Relaxed structures: Au on GaSb(110)

The contact is strained to fit the semiconductor's face, in one or more orientations, and the learned potential PET-MAD chose the terminations. DFT then relaxed each cell, with the semiconductor's middle held.

A periodic cell with two interfaces (Au40Ga29Sb24), relaxed in r2SCAN:
93
Lattice="0 6.1322 0 -8.6722 0 0 -4.3111 0.2143 41.4078" pbc="T T T"
Sb -6.504 1.533 1.084
Sb -2.168 1.533 1.084
Ga -8.672 6.132 1.084
Ga -4.336 6.132 1.084
Ga -6.504 3.066 3.252
Ga -2.168 3.066 3.252
Sb -8.672 4.599 3.252
Sb -4.336 4.599 3.252
Sb -6.504 1.533 5.42
Sb -2.168 1.533 5.42
Ga -8.672 6.132 5.42
Ga -4.336 6.132 5.42
Ga -6.51 3.045 7.636
Ga -2.169 3.081 7.586
Sb -8.663 4.593 7.559
Sb -4.353 4.589 7.576
Sb -2.176 1.533 9.744
Ga -8.667 6.132 9.709
Ga -4.38 6.167 9.71
Sb -6.524 1.572 9.883
Sb -8.645 4.539 11.82
Sb -4.342 4.622 11.897
Ga -2.19 3.018 11.999
Ga -6.492 2.92 12.276
Au -3.066 0.719 12.954
Au -9.01 0.223 13.708
Au -4.922 2.339 14.389
Au -4.885 5.416 14.539
Au -7.61 2.448 14.587
Au -1.883 2.578 14.556
Ga -7.347 4.963 15.135
Ga -2.19 5.149 15.125
Au -9.223 0.723 16.553
Au -6.328 0.722 16.597
Au -3.491 0.754 16.624
Au -3.68 3.629 16.591
Au -9.095 3.746 16.649
Au -7.768 2.214 18.584
Au -4.979 2.246 18.61
Au -2.033 2.239 18.61
Au -4.947 5.241 18.556
Au -7.781 5.278 18.584
Au -2.046 5.266 18.552
Au -9.272 0.682 20.568
Au -6.373 0.665 20.589
Au -3.489 0.675 20.564
Au -9.265 3.762 20.557
Au -6.376 3.771 20.588
Au -3.489 3.753 20.58
Au -10.72 5.281 22.523
Au -10.716 2.204 22.557
Au -7.806 2.235 22.567
Au -4.944 2.211 22.604
Au -7.823 5.281 22.589
Au -4.94 5.281 22.609
Au -3.443 3.718 24.547
Au -3.472 0.57 24.648
Au -9.339 0.698 24.57
Au -6.439 0.681 24.619
Au -9.213 3.8 24.564
Au -6.338 3.844 24.78
Ga -7.948 2.119 26.293
Ga -4.627 2.274 26.324
Ga -10.7 5.253 26.371
Au -10.455 2.517 26.795
Au -5.144 5.977 26.932
Au -8.207 5.61 26.969
Au -6.422 3.581 27.675
Au -3.566 4.113 28.169
Ga -8.588 0.175 29.33
Ga -4.306 0.17 29.401
Sb -10.824 1.755 29.399
Sb -6.465 1.774 29.627
Ga -10.804 3.296 31.611
Sb -8.645 4.836 31.578
Ga -6.463 3.322 31.749
Sb -4.298 4.848 31.657
Ga -8.659 0.199 33.791
Ga -4.292 0.235 33.832
Sb -10.802 1.763 33.8
Sb -6.485 1.733 33.855
Ga -10.815 3.28 35.988
Ga -6.479 3.28 35.988
Sb -8.647 4.813 35.988
Sb -4.311 4.813 35.988
Ga -8.647 0.214 38.156
Ga -4.311 0.214 38.156
Sb -10.815 1.747 38.156
Sb -6.479 1.747 38.156
Ga -10.815 3.28 40.324
Ga -6.479 3.28 40.324
Sb -8.647 4.813 40.324
Sb -4.311 4.813 40.324

A periodic cell with two interfaces (Au64Ga37Sb36), relaxed in r2SCAN:
137
Lattice="4.3361 6.1322 0 -8.6722 6.1322 0 -5.6209 0.9964 40.3678" pbc="T T T"
Sb -2.168 1.533 1.084
Ga -8.672 6.132 1.084
Ga -4.336 6.132 1.084
Ga 0 6.132 1.084
Sb -6.504 7.665 1.084
Sb -2.168 7.665 1.084
Ga -2.168 3.066 3.252
Sb -4.336 4.599 3.252
Sb 0 4.599 3.252
Ga -6.504 9.198 3.252
Ga -2.168 9.198 3.252
Sb -4.336 10.731 3.252
Sb -2.168 1.533 5.42
Ga -8.672 6.132 5.42
Ga -4.336 6.132 5.42
Ga 0 6.132 5.42
Sb -6.504 7.665 5.42
Sb -2.168 7.665 5.42
Sb -4.34 10.67 7.544
Ga -2.155 3.095 7.569
Sb -4.336 4.603 7.581
Sb 0.016 4.618 7.614
Ga -6.525 9.16 7.626
Ga -2.151 9.178 7.607
Ga -8.677 6.17 9.617
Sb -2.139 1.577 9.74
Ga -4.323 6.163 9.727
Ga -0.003 6.204 9.756
Sb -6.507 7.65 9.834
Sb -2.184 7.708 9.818
Sb -4.197 4.494 11.796
Sb -4.456 10.575 11.765
Au -1.944 3.02 11.957
Sb 0.219 4.972 12.127
Au -6.675 9.022 12.146
Au -2.064 9.011 12.151
Au -8.754 7.213 12.747
Au 0.124 7.142 13.801
Ga -2.485 7.122 13.947
Au -7.379 4.982 14.045
Au -6.215 11.449 14.02
Au -4.649 5.83 14.112
Au -1.59 4.655 14.195
Au -4.525 8.731 14.167
Ga -1.893 1.988 14.425
Ga -6.81 7.561 14.424
Ga -5.281 3.298 14.57
Au 0.543 5.043 16.3
Au -2.232 6.18 16.519
Au -2.728 8.991 16.545
Au -10.119 6.696 16.572
Au 0.12 7.84 16.575
Au -7.789 8.42 16.61
Au -5.458 10.082 16.556
Au -1.805 3.37 16.668
Au -4.595 4.518 16.748
Au -7.417 5.64 16.725
Au -5.027 7.274 16.687
Au 1.152 6.545 18.948
Au -1.604 7.679 18.95
Au -3.556 3.205 19.041
Au -1.18 4.904 18.985
Au -9.469 8.231 19.041
Au -7.12 9.918 19.02
Au -6.36 4.32 19.094
Au -9.106 5.443 19.079
Au -3.952 6.013 19.09
Au -6.705 7.122 19.112
Au -4.381 8.805 19.074
Au -2.484 1.943 21.38
Au -5.268 3.06 21.399
Au -2.884 4.738 21.438
Au -0.528 6.399 21.391
Au -8.768 9.742 21.429
Au -6.436 11.418 21.435
Au -8.02 4.175 21.529
Au -5.661 5.857 21.535
Au -8.368 6.958 21.484
Au -3.28 7.536 21.462
Au -6.021 8.634 21.563
Au -4.179 1.848 23.732
Au -1.785 3.525 23.813
Au -2.195 6.258 23.836
Au -10.111 6.856 23.761
Au -4.598 4.585 23.851
Au -7.661 8.538 23.95
Au -2.614 9.074 23.922
Au -8.118 11.285 23.88
Au -7.28 5.749 24.05
Au -5.353 10.185 24.009
Au -4.981 7.414 24.051
Ga -9.14 5.803 25.931
Ga -12.075 6.967 25.951
Au -9.499 8.357 26.134
Ga -4.904 5.705 26.185
Au -3.035 7.444 26.195
Au -4.994 2.927 26.269
Au -2.405 4.682 26.476
Au -8.261 10.787 26.724
Au -7.113 4.704 26.919
Au -5.608 9.965 27.363
Au -10.563 6.593 28.154
Au -5.625 7.086 28.297
Au -1.052 7.052 28.276
Sb -3.194 2.851 28.36
Sb -7.837 8.638 28.399
Sb -3.418 8.735 28.548
Sb -1.221 5.679 30.544
Sb -10.013 5.572 30.571
Sb -5.596 5.653 30.555
Ga -3.409 4.185 30.693
Ga -7.828 10.147 30.653
Ga -7.78 4.163 30.767
Sb -3.437 2.541 32.776
Ga -9.974 7.093 32.754
Ga -5.621 7.126 32.772
Ga -1.259 7.124 32.762
Sb -7.811 8.623 32.808
Sb -3.438 8.64 32.82
Ga -7.789 4.063 34.948
Ga -3.453 4.062 34.948
Sb -9.957 5.596 34.948
Sb -5.621 5.596 34.948
Ga -7.789 10.195 34.948
Sb -9.957 11.728 34.948
Ga -9.957 7.129 37.116
Ga -5.621 7.129 37.116
Ga -1.285 7.129 37.116
Sb -12.125 8.662 37.116
Sb -7.789 8.662 37.116
Sb -3.453 8.662 37.116
Ga -7.789 4.063 39.284
Ga -3.453 4.062 39.284
Sb -9.957 5.596 39.284
Sb -5.621 5.596 39.284
Ga -7.789 10.195 39.284
Sb -9.957 11.728 39.284

A periodic cell with two interfaces (Au81Ga50Sb48), relaxed in r2SCAN:
179
Lattice="8.6722 0 0 0 12.2643 0 2.8256 -5.9036 39.7378" pbc="T T T"
Ga 4.336 0 1.084
Ga 8.672 0 1.084
Sb 2.168 1.533 1.084
Sb 6.504 1.533 1.084
Ga 4.336 6.132 1.084
Ga 8.672 6.132 1.084
Sb 2.168 7.665 1.084
Sb 6.504 7.665 1.084
Ga 2.168 3.066 3.252
Ga 6.504 3.066 3.252
Sb 4.336 4.599 3.252
Sb 8.672 4.599 3.252
Ga 2.168 9.198 3.252
Ga 6.504 9.198 3.252
Sb 4.336 10.731 3.252
Sb 8.672 10.731 3.252
Ga 4.336 0 5.42
Ga 8.672 0 5.42
Sb 2.168 1.533 5.42
Sb 6.504 1.533 5.42
Ga 4.336 6.132 5.42
Ga 8.672 6.132 5.42
Sb 2.168 7.665 5.42
Sb 6.504 7.665 5.42
Ga 2.173 3.126 7.55
Ga 6.465 3.118 7.558
Sb 8.658 4.607 7.566
Sb 4.326 4.677 7.62
Ga 2.175 9.157 7.633
Sb 4.363 10.649 7.586
Sb 8.655 10.653 7.573
Ga 6.517 9.08 7.726
Ga 4.303 0.009 9.648
Ga 8.598 0.055 9.591
Sb 2.126 1.502 9.637
Sb 6.445 1.555 9.699
Ga 8.677 6.084 9.762
Ga 4.356 6.161 9.874
Sb 2.141 7.694 9.893
Sb 6.573 7.665 10.087
Sb 4.252 4.263 11.789
Sb 8.739 4.33 11.792
Au 1.727 9.507 11.952
Sb 8.535 -0.767 12.149
Ga 2.118 2.582 12.091
Ga 6.5 2.82 12.085
Sb 3.805 -0.902 12.158
Au 7.848 8.417 12.478
Ga 2.66 7.335 13.01
Au 6.191 -1.599 13.121
Au 5.429 7.464 13.258
Au 3.515 1.197 13.844
Au 9.322 1.224 13.834
Au 6.68 5.027 13.817
Au 9.425 5.741 13.93
Au 6.43 1.227 14.004
Au 3.776 5.332 14.193
Au 3.757 9.454 14.23
Ga 9.272 9.39 14.447
Au 2.138 3.224 15.316
Au 7.618 7.462 15.301
Au 7.884 -0.869 15.494
Au 5.029 3.189 15.479
Au 7.983 3.21 15.468
Au 2.075 -0.887 15.568
Au 4.994 -0.717 15.621
Au 2.062 7.444 15.643
Ga 4.997 7.466 15.863
Au 6.473 5.315 16.848
Au 9.365 5.262 16.914
Au 3.521 1.24 16.994
Au 6.477 1.217 17.022
Au 9.361 1.216 16.955
Au 3.573 5.313 16.981
Au 6.434 9.428 17.007
Au 3.564 9.404 17.121
Au 9.287 9.402 17.143
Au 5.014 3.268 18.448
Au 7.903 3.273 18.449
Au 7.878 7.299 18.419
Au 7.885 -0.809 18.544
Au 2.118 3.266 18.471
Au 5.021 7.323 18.541
Au 2.105 -0.79 18.564
Au 5.003 -0.819 18.558
Au 2.086 7.339 18.559
Au 3.549 5.29 19.941
Au 6.462 5.29 19.933
Au 9.322 5.296 19.942
Au 3.545 -2.867 20.026
Au 6.453 -2.879 20.02
Au 9.32 -2.88 20.029
Au 3.552 1.222 19.974
Au 6.454 1.219 19.962
Au 9.333 1.239 19.954
Au 5.001 3.24 21.387
Au 2.091 3.257 21.443
Au 7.904 3.257 21.437
Au 5.001 7.352 21.437
Au 2.091 -0.863 21.494
Au 4.998 -0.866 21.516
Au 7.894 -0.862 21.489
Au 2.073 7.346 21.494
Au 7.907 7.353 21.455
Au 3.553 1.143 22.89
Au 9.329 1.138 22.934
Au 6.434 1.151 22.885
Au 3.549 5.313 22.854
Au 6.454 5.315 22.863
Au 3.56 -2.872 22.959
Au 6.443 -2.87 22.977
Au 9.326 5.303 22.967
Au 9.328 -2.852 23.069
Au 2.095 3.142 24.307
Au 4.99 3.12 24.261
Au 7.888 3.139 24.314
Au 4.996 7.345 24.387
Au 2.156 -0.717 24.476
Au 7.83 -0.711 24.478
Au 2.083 7.367 24.496
Au 7.915 7.369 24.507
Au 5.004 -0.238 24.962
Au 3.482 5.188 25.717
Au 6.506 5.191 25.729
Au 3.605 -2.759 25.813
Au 6.387 -2.743 25.828
Au 9.33 5.224 25.992
Au 9.335 -2.584 26.055
Au 2.973 1.418 26.352
Au 7.048 1.423 26.379
Ga 5.002 3.442 26.804
Sb 9.343 2.678 27.078
Ga 2.412 -0.918 27.19
Ga 7.621 -0.91 27.2
Ga 2.89 6.394 27.809
Ga 7.105 6.39 27.822
Sb 5.004 8.094 27.82
Sb 9.33 7.848 27.971
Sb 5.007 1.192 28.208
Ga 9.334 3.33 29.781
Sb 2.758 -1.306 29.91
Sb 7.214 -1.302 29.918
Ga 4.991 -2.741 30.036
Ga 4.996 3.257 30.009
Sb 2.856 4.825 29.973
Sb 7.138 4.82 29.978
Ga 9.32 -2.888 30.151
Sb 4.993 -4.354 32.145
Ga 2.792 0.252 32.112
Ga 7.197 0.25 32.115
Sb 9.33 1.827 32.051
Sb 9.331 -4.449 32.232
Sb 4.994 1.741 32.18
Ga 2.854 6.341 32.152
Ga 7.136 6.342 32.152
Ga 4.994 -2.837 34.318
Ga 9.33 -2.837 34.318
Sb 2.826 -1.304 34.318
Sb 7.162 -1.304 34.318
Ga 4.994 3.295 34.318
Ga 9.33 3.295 34.318
Sb 2.826 4.828 34.318
Sb 7.162 4.828 34.318
Sb 4.994 -4.371 36.486
Sb 9.33 -4.371 36.486
Ga 2.826 0.229 36.486
Ga 7.162 0.229 36.486
Sb 4.994 1.762 36.486
Sb 9.33 1.762 36.486
Ga 2.826 6.361 36.486
Ga 7.162 6.361 36.486
Ga 4.994 -2.837 38.654
Ga 9.33 -2.837 38.654
Sb 2.826 -1.304 38.654
Sb 7.162 -1.304 38.654
Ga 4.994 3.295 38.654
Ga 9.33 3.295 38.654
Sb 2.826 4.828 38.654
Sb 7.162 4.828 38.654

A periodic cell with two interfaces (Au84Ga52Sb52), relaxed in r2SCAN:
188
Lattice="-8.6722 0 0 -4.3361 -12.2643 0 -4.037 -2.8527 42.4245" pbc="T T T"
Ga -13.008 -12.264 1.084
Ga -8.672 -12.264 1.084
Sb -10.84 -10.731 1.084
Sb -6.504 -10.731 1.084
Ga -8.672 -6.132 1.084
Ga -4.336 -6.132 1.084
Sb -6.504 -4.599 1.084
Sb -2.168 -4.599 1.084
Ga -10.84 -9.198 3.252
Ga -6.504 -9.198 3.252
Sb -8.672 -7.665 3.252
Sb -4.336 -7.665 3.252
Ga -6.504 -3.066 3.252
Ga -2.168 -3.066 3.252
Sb -8.672 -1.533 3.252
Sb -4.336 -1.533 3.252
Ga -13.008 -12.264 5.42
Ga -8.672 -12.264 5.42
Sb -10.84 -10.731 5.42
Sb -6.504 -10.731 5.42
Ga -8.672 -6.132 5.42
Ga -4.336 -6.132 5.42
Sb -6.504 -4.599 5.42
Sb -2.168 -4.599 5.42
Sb -8.688 -7.736 7.536
Ga -6.491 -3 7.541
Ga -10.856 -9.264 7.641
Ga -6.504 -9.238 7.628
Sb -4.336 -7.697 7.586
Ga -2.163 -3.033 7.592
Sb -8.667 -1.497 7.612
Sb -4.325 -1.481 7.623
Ga -8.666 -6.114 9.59
Sb -6.527 -4.588 9.642
Ga -4.335 -6.061 9.665
Ga -13.019 -12.271 9.83
Sb -10.817 -4.597 9.754
Ga -8.662 -12.258 9.866
Sb -10.852 -10.716 9.894
Sb -6.488 -10.729 9.852
Sb -8.459 -7.613 11.791
Sb -4.435 -7.453 11.934
Ga -6.701 -3.256 11.922
Sb -4.388 -1.819 11.863
Ga -10.809 -8.968 11.959
Sb -8.779 -1.541 12.012
Ga -6.353 -9.324 12.134
Ga -10.701 -3.411 12.141
Au -7.58 -5.377 13.289
Au -4.854 -5.631 14.005
Au -10.329 -5.16 14.014
Au -9.018 -12.7 14.139
Au -10.516 -10.295 14.104
Au -4.783 -10.223 14.119
Au -11.935 -12.814 14.232
Au -6.103 -12.718 14.192
Au -7.6 -10.194 14.181
Au -11.847 -7.817 14.346
Au -3.262 -2.947 14.349
Au -8.904 -7.595 14.441
Au -6.291 -3.229 14.421
Au -6.189 -6.167 16.543
Au -11.957 -11.076 16.572
Au -9.044 -11.08 16.55
Au -6.152 -11.082 16.638
Au -4.74 -8.607 16.633
Au -11.962 -6.141 16.622
Au -9.065 -1.308 16.629
Au -6.168 -1.293 16.592
Au -10.477 -8.604 16.681
Au -7.57 -8.603 16.685
Au -4.723 -3.756 16.721
Au -10.489 -3.734 16.656
Au -3.251 -1.265 16.665
Au -9.066 -6.133 16.759
Au -7.657 -3.745 16.761
Au -10.507 -11.894 19.02
Au -13.401 -11.896 19.088
Au -7.625 -11.894 19.091
Au -11.951 -9.451 19.06
Au -9.071 -9.449 19.07
Au -6.17 -9.448 19.093
Au -7.609 -6.979 19.145
Au -4.731 -6.985 19.105
Au -10.516 -2.086 19.139
Au -7.622 -2.07 19.11
Au -4.732 -2.074 19.092
Au -10.525 -6.987 19.186
Au -9.082 -4.535 19.178
Au -6.162 -4.548 19.164
Au -3.289 -4.543 19.176
Au -11.95 -12.714 21.523
Au -13.405 -10.251 21.516
Au -10.512 -10.269 21.503
Au -7.635 -10.253 21.526
Au -6.176 -2.9 21.543
Au -9.069 -12.716 21.554
Au -6.18 -12.707 21.557
Au -11.981 -7.807 21.555
Au -9.059 -7.797 21.559
Au -6.173 -7.798 21.568
Au -7.601 -5.372 21.634
Au -4.742 -5.366 21.648
Au -9.064 -2.92 21.573
Au -3.285 -2.902 21.611
Au -10.518 -5.351 21.656
Au -10.533 -8.632 23.915
Au -13.477 -13.55 23.95
Au -10.535 -13.54 24.043
Au -7.648 -13.485 24.037
Au -12.022 -11.052 23.953
Au -9.122 -11.051 24.026
Au -6.206 -11.036 24.011
Au -13.423 -8.592 24.031
Au -7.644 -8.62 23.98
Au -7.63 -3.75 23.997
Au -4.732 -3.704 24.024
Au -12.017 -6.125 24.105
Au -9.109 -6.145 24.107
Au -10.545 -3.729 24.175
Au -6.21 -6.16 24.438
Ga -12.383 -12.469 26.068
Au -7.72 -11.781 26.434
Au -10.757 -10.233 26.355
Au -10.758 -7.318 26.357
Ga -4.619 -7.175 26.444
Au -6.109 -3.892 26.438
Au -8.779 -2.726 26.376
Ga -9.555 -13.724 26.47
Au -6.053 -9.37 26.488
Au -7.966 -7.218 26.456
Au -2.85 -2.333 26.645
Sb -8.544 -9.551 27.779
Au -14.103 -12.711 27.99
Au -10.813 -12.371 28.179
Sb -12.859 -10.299 28.194
Au -6.079 -5.982 28.241
Ga -10.573 -5.865 28.319
Sb -3.972 -4.18 28.271
Sb -8.352 -4.416 28.383
Sb -14.887 -13.589 30.415
Ga -8.405 -8.913 30.437
Sb -10.583 -13.582 30.501
Ga -12.734 -8.95 30.546
Sb -10.589 -7.393 30.512
Sb -6.21 -7.415 30.463
Ga -4.073 -2.803 30.539
Ga -8.403 -2.865 30.581
Ga -14.878 -12.077 32.591
Ga -10.541 -12.038 32.647
Sb -8.37 -10.516 32.583
Sb -12.719 -10.534 32.661
Ga -10.56 -5.906 32.709
Ga -6.203 -5.938 32.674
Sb -8.371 -4.414 32.712
Sb -4.055 -4.38 32.673
Sb -14.886 -13.567 34.815
Sb -10.54 -13.571 34.829
Ga -12.714 -8.995 34.831
Ga -8.373 -9.006 34.798
Sb -10.544 -7.468 34.847
Sb -6.206 -7.468 34.842
Ga -8.379 -2.838 34.844
Ga -4.041 -2.845 34.838
Ga -14.877 -12.051 37.004
Ga -10.541 -12.051 37.004
Sb -12.709 -10.518 37.004
Sb -8.373 -10.518 37.004
Ga -10.541 -5.919 37.004
Ga -6.205 -5.919 37.004
Sb -12.709 -4.386 37.004
Sb -8.373 -4.386 37.004
Sb -14.877 -13.584 39.172
Sb -10.541 -13.584 39.172
Ga -12.709 -8.985 39.172
Ga -8.373 -8.985 39.172
Sb -10.541 -7.452 39.172
Sb -6.205 -7.452 39.172
Ga -8.373 -2.853 39.172
Ga -4.037 -2.853 39.172
Ga -14.877 -12.051 41.34
Ga -10.541 -12.051 41.34
Sb -12.709 -10.518 41.34
Sb -8.373 -10.518 41.34
Ga -10.541 -5.919 41.34
Ga -6.205 -5.919 41.34
Sb -12.709 -4.386 41.34
Sb -8.373 -4.386 41.34
